Relaxed surfaces of PbO (Ibam)

Miller indices refer to the conventional cell with roughly a = 12.3 Å, b = 5.6 Å, c = 4.7 Å. A slab's termination, or an adsorbate's site, needn't be the most stable one. Unless it was free, the lattice is the bulk crystal's, which may come from another functional.

A (100) slab (12 O and 12 Pb atoms), relaxed in r2SCAN:
24
Lattice="4.721 0 0 0 5.6634 0 0 0 29.5113" pbc="T T F"
Pb 0 1.318 7.21
Pb 2.361 4.346 7.21
O 2.361 0.866 7.792
O 0 4.797 7.792
O 0 1.963 9.332
O 2.361 3.701 9.332
Pb 2.361 1.513 9.916
Pb 0 4.151 9.916
Pb 0 1.511 13.402
Pb 2.361 4.153 13.402
O 2.361 1.965 13.982
O 0 3.698 13.982
O 0 0.867 15.529
O 2.361 4.797 15.529
Pb 2.361 1.321 16.109
Pb 0 4.342 16.109
Pb 0 1.319 19.595
Pb 2.361 4.345 19.595
O 2.361 0.869 20.179
O 0 4.794 20.179
O 0 1.966 21.719
O 2.361 3.698 21.719
Pb 2.361 1.514 22.301
Pb 0 4.15 22.301

A (010) slab (16 O and 16 Pb atoms), relaxed in r2SCAN:
32
Lattice="4.721 0 0 0 12.3841 0 0 0 25.5567" pbc="T T F"
Pb 2.361 4.9 7.36
Pb 0 7.484 7.36
O 0 5.308 7.943
O 2.361 7.077 7.943
O 2.361 4.228 9.48
O 0 8.156 9.48
Pb 2.361 2.049 9.882
Pb 0 10.336 9.882
Pb 0 4.81 10.15
Pb 2.361 7.574 10.15
O 0 2.563 10.358
O 2.361 9.821 10.358
O 2.361 2.415 12.107
O 0 9.969 12.107
Pb 0 1.766 12.475
Pb 2.361 10.618 12.475
Pb 2.361 4.426 13.082
Pb 0 7.959 13.082
O 0 3.777 13.45
O 2.361 8.607 13.45
O 2.361 3.629 15.198
O 0 8.756 15.198
Pb 2.361 1.382 15.406
Pb 0 11.002 15.406
Pb 0 4.144 15.675
Pb 2.361 8.241 15.675
O 0 1.964 16.076
O 2.361 10.42 16.076
O 2.361 0.885 17.614
O 0 11.5 17.614
Pb 0 1.292 18.197
Pb 2.361 11.092 18.197
